Relaxed structures from a DFT study of NH3 adsorbed on Ru(0001) precovered with 5.9 NH per nm²

They can include metastable forms and reference structures, such as a clean host or a free molecule. Learned potentials proposed many of the starting structures, and made any amorphous part.

A slab (H9N7Ru64), relaxed in rev-vdW-DF2 with the first 32 atoms held:
80
Lattice="10.8425 0 0 -5.4212 9.3898 0 0 0 22.5" pbc="T T F"
Ru 0 1.565 6
Ru 2.711 1.565 6
Ru 5.421 1.565 6
Ru 8.132 1.565 6
Ru -1.355 3.912 6
Ru 1.355 3.912 6
Ru 4.066 3.912 6
Ru 6.777 3.912 6
Ru -2.711 6.26 6
Ru 0 6.26 6
Ru 2.711 6.26 6
Ru 5.421 6.26 6
Ru -4.066 8.607 6
Ru -1.355 8.607 6
Ru 1.355 8.607 6
Ru 4.066 8.607 6
Ru 1.355 0.783 8.138
Ru 4.066 0.783 8.138
Ru 6.777 0.783 8.138
Ru 9.487 0.783 8.138
Ru 0 3.13 8.138
Ru 2.711 3.13 8.138
Ru 5.421 3.13 8.138
Ru 8.132 3.13 8.138
Ru -1.355 5.477 8.138
Ru 1.355 5.477 8.138
Ru 4.066 5.477 8.138
Ru 6.777 5.477 8.138
Ru -2.711 7.825 8.138
Ru 0 7.825 8.138
Ru 2.711 7.825 8.138
Ru 5.421 7.825 8.138
Ru 2.73 1.571 10.244
Ru 8.121 1.562 10.236
Ru 5.427 6.239 10.239
Ru 0.01 6.256 10.247
Ru -0.009 1.549 10.284
Ru 5.418 1.536 10.287
Ru -1.374 3.912 10.277
Ru 1.375 3.916 10.28
Ru 4.048 3.929 10.277
Ru 6.797 3.924 10.286
Ru -2.72 6.24 10.277
Ru 2.722 6.239 10.275
Ru -4.077 8.613 10.283
Ru -1.34 8.615 10.251
Ru 1.335 8.615 10.278
Ru 4.082 8.611 10.286
Ru 5.411 3.119 12.301
Ru -0.003 3.156 12.34
Ru -2.682 7.814 12.349
Ru 2.665 7.806 12.305
Ru 6.762 0.77 12.378
Ru 2.72 3.205 12.388
Ru 8.11 3.197 12.398
Ru -1.418 5.43 12.388
Ru 1.444 5.434 12.392
Ru 3.999 5.442 12.402
Ru 6.864 5.442 12.409
Ru 5.432 7.892 12.437
Ru 9.521 0.728 12.464
Ru 1.286 0.755 12.45
Ru 4.11 0.774 12.473
Ru 0.03 7.858 12.481
N 8.09 1.601 13.632
N 2.696 1.651 13.626
N 0.038 6.159 13.613
N 5.427 6.213 13.584
N -1.391 8.572 13.697
N 5.417 9.377 13.814
N -0.022 3.153 14.541
H 2.737 1.605 14.65
H 0.035 6.236 14.636
H 5.435 6.2 14.608
H 8.032 1.573 14.655
H -1.393 8.564 14.724
H 5.421 9.275 14.837
H -0.033 2.187 14.88
H -0.861 3.646 14.864
H 0.819 3.635 14.874

A slab (H9N7Ru64), relaxed in rev-vdW-DF2 with the first 32 atoms held:
80
Lattice="10.8425 0 0 -5.4212 9.3898 0 0 0 22.5" pbc="T T F"
Ru 0 1.565 6
Ru 2.711 1.565 6
Ru 5.421 1.565 6
Ru 8.132 1.565 6
Ru -1.355 3.912 6
Ru 1.355 3.912 6
Ru 4.066 3.912 6
Ru 6.777 3.912 6
Ru -2.711 6.26 6
Ru 0 6.26 6
Ru 2.711 6.26 6
Ru 5.421 6.26 6
Ru -4.066 8.607 6
Ru -1.355 8.607 6
Ru 1.355 8.607 6
Ru 4.066 8.607 6
Ru 1.355 0.783 8.138
Ru 4.066 0.783 8.138
Ru 6.777 0.783 8.138
Ru 9.487 0.783 8.138
Ru 0 3.13 8.138
Ru 2.711 3.13 8.138
Ru 5.421 3.13 8.138
Ru 8.132 3.13 8.138
Ru -1.355 5.477 8.138
Ru 1.355 5.477 8.138
Ru 4.066 5.477 8.138
Ru 6.777 5.477 8.138
Ru -2.711 7.825 8.138
Ru 0 7.825 8.138
Ru 2.711 7.825 8.138
Ru 5.421 7.825 8.138
Ru 2.72 1.56 10.234
Ru 5.409 6.267 10.236
Ru 0.011 1.546 10.276
Ru 5.441 1.544 10.281
Ru 8.13 1.548 10.251
Ru -1.369 3.92 10.29
Ru 1.377 3.912 10.276
Ru 4.054 3.925 10.279
Ru 6.792 3.921 10.278
Ru -2.711 6.242 10.278
Ru 2.719 6.237 10.281
Ru 0.013 6.27 10.252
Ru -4.083 8.611 10.279
Ru -1.327 8.601 10.281
Ru 1.334 8.619 10.257
Ru 4.09 8.611 10.281
Ru 0.029 3.113 12.333
Ru 5.401 3.1 12.306
Ru -2.695 7.857 12.306
Ru 1.306 0.723 12.399
Ru 9.575 0.748 12.393
Ru 4.102 0.762 12.372
Ru 2.738 3.202 12.399
Ru 8.121 3.205 12.448
Ru -1.426 5.449 12.45
Ru 1.428 5.418 12.393
Ru 3.998 5.444 12.403
Ru 6.829 5.447 12.435
Ru 2.725 7.816 12.365
Ru 5.416 7.9 12.403
Ru 6.741 0.797 12.479
Ru -0.03 7.849 12.479
N 2.713 1.563 13.601
N 8.216 1.586 13.624
N 0.024 6.176 13.624
N 5.384 6.281 13.591
N 1.399 8.582 13.67
N 8.11 4.706 13.808
N 0.049 3.096 14.535
H 2.797 1.513 14.621
H 8.176 1.55 14.649
H 0.037 6.229 14.649
H 5.363 6.293 14.616
H 1.432 8.563 14.696
H 8.036 4.745 14.832
H 0.04 2.123 14.854
H -0.774 3.592 14.888
H 0.905 3.56 14.855

A slab (H9N7Ru64), relaxed in rev-vdW-DF2 with the first 32 atoms held:
80
Lattice="10.8425 0 0 -5.4212 9.3898 0 0 0 22.5" pbc="T T F"
Ru 0 1.565 6
Ru 2.711 1.565 6
Ru 5.421 1.565 6
Ru 8.132 1.565 6
Ru -1.355 3.912 6
Ru 1.355 3.912 6
Ru 4.066 3.912 6
Ru 6.777 3.912 6
Ru -2.711 6.26 6
Ru 0 6.26 6
Ru 2.711 6.26 6
Ru 5.421 6.26 6
Ru -4.066 8.607 6
Ru -1.355 8.607 6
Ru 1.355 8.607 6
Ru 4.066 8.607 6
Ru 1.355 0.783 8.138
Ru 4.066 0.783 8.138
Ru 6.777 0.783 8.138
Ru 9.487 0.783 8.138
Ru 0 3.13 8.138
Ru 2.711 3.13 8.138
Ru 5.421 3.13 8.138
Ru 8.132 3.13 8.138
Ru -1.355 5.477 8.138
Ru 1.355 5.477 8.138
Ru 4.066 5.477 8.138
Ru 6.777 5.477 8.138
Ru -2.711 7.825 8.138
Ru 0 7.825 8.138
Ru 2.711 7.825 8.138
Ru 5.421 7.825 8.138
Ru 0.008 1.545 10.28
Ru 5.425 1.548 10.254
Ru 2.718 1.554 10.254
Ru 8.139 1.562 10.253
Ru -1.365 3.942 10.286
Ru 1.365 3.927 10.268
Ru 4.055 3.924 10.271
Ru 6.787 3.936 10.286
Ru -2.708 6.241 10.258
Ru 2.72 6.238 10.283
Ru 5.432 6.248 10.259
Ru 0.008 6.254 10.253
Ru -4.079 8.617 10.269
Ru -1.347 8.63 10.284
Ru 1.348 8.635 10.281
Ru 4.075 8.619 10.268
Ru -0.003 3.14 12.336
Ru 2.705 7.839 12.299
Ru 1.298 0.727 12.394
Ru 9.551 0.746 12.393
Ru 5.423 3.144 12.353
Ru 2.696 3.202 12.386
Ru 8.147 3.152 12.364
Ru 3.991 5.424 12.402
Ru 1.436 5.457 12.391
Ru -2.713 7.842 12.353
Ru 0.024 7.857 12.362
Ru 5.392 7.912 12.395
Ru 4.071 0.743 12.484
Ru 6.771 0.755 12.485
Ru 6.78 5.438 12.494
Ru -1.375 5.467 12.483
N 2.612 1.595 13.624
N 8.232 1.579 13.644
N 0.106 6.282 13.629
N 5.308 6.3 13.605
N 5.418 1.623 13.681
N -2.722 6.33 13.691
N 0.003 3.136 14.541
H 2.681 1.57 14.647
H 5.296 6.321 14.63
H 8.172 1.53 14.667
H 5.416 1.653 14.707
H -2.734 6.386 14.716
H 0.108 6.367 14.651
H 0.022 2.163 14.865
H -0.846 3.603 14.874
H 0.833 3.636 14.874
